Relaxed surfaces of SrIAlO6 (P312)

Miller indices refer to the conventional cell with roughly a = 5.0 Å, c = 5.4 Å. A slab's termination, or an adsorbate's site, needn't be the most stable one. Unless it was free, the lattice is the bulk crystal's, which may come from another functional.

A (0001) slab (6 Al, 6 I, 36 O and 6 Sr atoms), relaxed in r2SCAN:
54
Lattice="5.034 0 0 0 8.7191 0 0 0 31.6769" pbc="T T F"
Sr 0.034 0.028 8.148
O 4.048 1.67 9.349
O 1.482 2.612 9.281
O 1.556 6.1 9.314
O 2.016 8.703 9.3
O 4.417 4.346 9.359
O 4.074 7.067 9.371
Al 2.503 1.489 10.416
I 0.006 2.941 10.372
Al 0.014 5.777 10.385
I 2.511 7.229 10.431
O 0.925 1.664 11.453
O 3.501 2.713 11.459
O 0.647 4.344 11.461
O 3.462 6.01 11.474
O 0.956 7.084 11.473
O 3.104 8.691 11.458
Sr 5.025 0.03 13.126
Sr 2.527 4.329 13.126
O 4.083 1.675 14.784
O 1.536 2.706 14.786
O 4.433 4.341 14.785
O 1.586 6.02 14.774
O 4.068 7.075 14.772
O 1.914 8.701 14.772
Al 2.51 1.454 15.845
I 5.029 2.907 15.849
Al 0.007 5.813 15.832
I 2.522 7.266 15.828
O 0.931 1.661 16.903
O 3.483 2.716 16.905
O 0.603 4.342 16.905
O 3.468 6.035 16.893
O 0.981 7.066 16.891
O 3.118 8.701 16.892
Sr 2.526 4.39 18.551
Sr 5.024 8.689 18.551
O 4.089 1.65 20.203
O 1.561 2.725 20.204
O 4.447 4.331 20.219
O 1.592 6.024 20.224
O 4.05 7.073 20.218
O 1.87 8.703 20.215
I 0.006 2.87 21.246
Al 2.503 1.418 21.292
Al 0.014 5.849 21.261
I 2.511 7.301 21.305
O 3.477 2.707 22.306
O 3.503 6.03 22.327
O 3.134 8.705 22.318
O 0.961 1.74 22.363
O 0.501 4.344 22.377
O 1.035 6.971 22.396
Sr 2.483 4.388 23.528

A (0001) slab (3 Al, 3 I, 18 O and 3 Sr atoms), relaxed in r2SCAN with the first 9 atoms held:
27
Lattice="5.034 0 0 -2.517 4.3595 0 0 0 30.0235" pbc="T T F"
Sr 0 0 13.126
O -0.941 1.667 14.779
O 1.544 2.711 14.779
O -0.603 4.341 14.779
Al 2.517 1.453 15.838
I 0 2.906 15.838
O 0.941 1.667 16.898
O -1.544 2.711 16.898
O 0.603 4.341 16.898
Sr 0 0 7.885
O 1.986 0.011 9.13
O 4.031 1.714 9.13
O 1.534 2.634 9.13
Al 2.517 1.453 10.261
I 0 2.906 10.307
O 3.16 0.017 11.31
O 0.952 1.614 11.31
O 3.439 2.728 11.31
Sr 0 0 18.68
O -0.952 1.692 20.187
O 1.528 2.689 20.187
O -0.576 4.338 20.187
Al 2.517 1.453 21.31
I 0 2.906 21.313
O 0.909 1.619 22.281
O -1.57 2.763 22.281
O 0.661 4.338 22.281

A (10-11) slab (3 Al, 3 I, 18 O and 3 Sr atoms), relaxed in r2SCAN with the first 9 atoms held:
27
Lattice="5.034 0 0 2.517 6.9601 0 0 0 24.3378" pbc="T T F"
O 4.061 4.486 11.098
O 0.603 0.198 11.155
I 2.517 5.434 11.61
O 1.576 3.832 11.912
Sr 2.517 1.499 12.176
O 6.007 6.137 12.426
Al 5.034 4.524 12.743
O 4.431 2.776 13.226
O 3.458 5.484 13.239
O 4.11 0.294 7.679
O 3.069 2.943 7.663
I 2.613 1.272 8.265
O 4.132 6.577 8.494
Sr 5.005 4.22 8.855
O 0.995 1.93 9.061
Al 5.085 0.286 9.328
O 6.967 5.505 9.798
O 3.526 1.307 9.867
O 1.549 1.76 14.334
O 5.627 4.421 14.577
I 5.063 2.666 15.011
O 4.16 1.014 15.209
Sr 2.699 5.722 15.698
Al 2.498 1.6 15.912
O 3.487 3.256 15.863
O 2.096 0.029 16.549
O 1.015 2.602 16.578

A (2-1-12) slab (6 Al, 6 I, 36 O and 6 Sr atoms), relaxed in r2SCAN:
54
Lattice="7.4012 0 0 0 8.7191 0 0 0 26.9505" pbc="T T F"
O 1.909 4.324 7.884
O 3.571 6.417 8.306
O 3.848 2.305 8.698
Sr 5.54 3.884 9.016
Al 2.289 2.882 9.13
I 2.092 5.737 9.058
O 0.249 6.015 9.147
O 0.37 2.732 9.308
O 7.262 0.066 9.52
Sr 4.133 0.148 10.188
O 2.618 4.42 10.249
O 2.092 7.104 10.34
O 2.128 1.555 10.46
I 0.281 1.449 10.709
Al 0.201 7.302 10.654
O 5.849 1.791 11.02
O 5.77 7.027 11.063
O 5.604 4.384 11.4
O 0.498 8.717 11.862
O 0.413 2.672 12.148
O 0.36 6.026 12.062
I 5.946 5.84 12.544
Al 5.978 2.953 12.593
Sr 2.183 4.388 12.71
O 4.129 6.002 12.992
O 4.129 2.774 13.054
O 3.861 0.081 13.218
O 6.359 4.441 13.732
O 6.091 7.133 13.897
O 6.091 1.642 13.959
Sr 0.636 0.028 14.24
I 4.274 1.481 14.406
Al 4.242 7.312 14.357
O 2.406 7.031 14.802
O 2.459 1.666 14.888
O 2.321 4.357 15.088
O 4.616 0.024 15.55
O 4.451 2.667 15.887
O 4.371 6.151 15.931
I 2.538 5.809 16.241
Al 2.618 2.943 16.296
O 0.691 5.914 16.491
O 0.727 2.744 16.611
O 0.201 0.06 16.701
Sr 6.087 4.507 16.762
O 2.958 4.425 17.431
O 2.449 7.092 17.643
O 2.57 1.656 17.803
Al 0.53 7.241 17.82
I 0.727 1.378 17.892
Sr 4.68 8.243 17.934
O 6.372 6.665 18.252
O 6.649 2.058 18.645
O 0.91 8.683 19.066

A (11-22) slab (6 Al, 6 I, 36 O and 6 Sr atoms), relaxed in r2SCAN:
54
Lattice="7.4012 0 0 0 8.7191 0 0 0 25.1832" pbc="T T F"
O 2.748 4.332 7.442
O 0.706 6.93 7.608
O 3.232 1.782 8.023
O 0.187 2.137 7.959
O 3.442 6.88 7.955
Sr 5.884 3.943 8.064
I 1.959 5.83 8.242
Al 1.69 2.906 8.263
O 0.732 4.53 8.773
O 4.879 0.069 9.476
Sr 7.374 0.289 9.556
I 3.623 1.442 9.815
O 5.017 2.703 9.838
O 5.193 5.927 9.775
Al 3.835 7.274 9.804
O 2.169 2.639 10.031
O 2.352 6.075 10.017
O 2.504 8.681 10.049
O 6.594 4.287 11.413
I 5.479 5.777 11.646
O 6.923 6.987 11.576
O 3.927 1.604 11.669
O 6.773 1.61 11.683
Al 5.345 2.878 11.733
O 4.141 7.097 11.657
Sr 1.685 4.334 11.751
O 4.218 4.401 11.946
O 0.918 0.041 13.237
Sr 3.451 8.694 13.432
I 7.058 1.417 13.537
O 0.995 2.737 13.527
O 1.209 5.964 13.514
O 5.764 5.969 13.501
Al 7.192 7.238 13.45
O 5.614 2.627 13.607
O 5.943 8.647 13.77
O 2.632 4.321 15.134
O 2.784 1.716 15.167
O 2.966 6.999 15.153
O 0.118 7.062 15.345
O 7.344 1.567 15.408
Al 1.301 2.915 15.379
I 1.513 5.802 15.368
Sr 5.163 4.649 15.627
O 0.257 4.428 15.708
O 4.403 0.171 16.411
I 3.177 1.471 16.942
Al 3.446 7.265 16.92
Sr 6.653 8.303 17.12
O 1.693 2.52 17.228
O 1.904 6.141 17.16
O 4.949 6.497 17.224
O 4.43 2.57 17.575
O 2.388 8.691 17.742

A (10-12) slab (10 Al, 10 I, 60 O and 10 Sr atoms), relaxed in r2SCAN with the first 36 atoms held:
90
Lattice="10.0679 0 0 0 10.2694 0 0 0 26.9637" pbc="T T F"
O 1.914 3.724 11.445
O 6.948 3.724 11.445
Al 2.517 5.534 11.567
Al 7.551 5.534 11.567
O 3.49 7.161 11.802
O 8.524 7.161 11.802
O 4.061 2.34 12.307
O 9.095 2.34 12.307
Sr 2.517 9.434 12.335
Sr 7.551 9.434 12.335
O 0.941 6.275 12.354
O 5.975 6.275 12.354
O 1.576 1.454 12.858
O 6.61 1.454 12.858
I 2.517 3.066 13.103
I 7.551 3.066 13.103
O 3.12 4.844 13.244
O 8.154 4.844 13.244
O 4.431 0.023 13.749
O 9.465 0.023 13.749
Al 0 1.832 13.871
Al 5.034 1.832 13.871
O 0.973 3.46 14.106
O 6.007 3.46 14.106
Sr 0 5.733 14.638
Sr 5.034 5.733 14.638
O 1.544 8.908 14.61
O 6.578 8.908 14.61
O 3.458 2.574 14.657
O 8.492 2.574 14.657
O 4.093 8.022 15.161
O 9.127 8.022 15.161
I 0 9.634 15.406
I 5.034 9.634 15.406
O 0.603 1.142 15.548
O 5.637 1.142 15.548
O 9.17 9.898 7.699
O 4.086 9.859 7.775
Sr 7.506 6.829 8.012
O 1.565 9.077 8.108
O 6.637 8.932 8.248
O 2.886 1.956 8.386
I 7.623 0.412 8.514
I 2.609 0.201 8.686
O 8.128 2.199 8.691
O 4.523 7.441 9.13
O 9.449 7.492 9.124
Al 0.001 9.304 9.244
Al 5.132 9.252 9.271
O 6.012 0.651 9.583
O 1.053 0.593 9.691
O 1.523 6.021 9.996
O 6.578 5.988 9.998
Sr 5.006 2.836 10.149
Sr 10.063 2.842 10.133
O 8.52 10.098 10.056
O 3.574 10.035 10.188
O 9.097 5.174 10.485
O 4.111 5.141 10.571
I 0.028 6.77 10.786
I 5.023 6.775 10.798
O 0.624 8.553 10.896
O 5.691 8.536 10.957
O 6.87 6.606 16.04
O 1.838 6.633 16.066
Al 2.469 8.398 16.211
Al 7.566 8.374 16.203
O 8.494 10.02 16.381
O 3.507 10.003 16.456
O 3.958 5.204 16.726
O 9.015 5.23 16.733
O 0.934 9.186 16.95
Sr 2.56 2.025 16.993
Sr 7.741 2.054 16.977
O 5.982 9.161 16.976
O 6.557 4.241 17.208
O 1.526 4.252 17.201
I 2.432 5.844 17.674
I 7.492 5.829 17.661
O 3.104 7.626 17.882
O 7.913 7.629 17.965
Al 4.905 4.481 18.131
Al 9.981 4.574 18.179
O 4.548 2.787 18.282
O 9.659 2.864 18.292
O 5.904 5.993 18.716
O 0.912 6.066 18.708
Sr 5.142 8.183 18.95
O 8.427 5.149 19.107
O 3.44 5.212 19.112
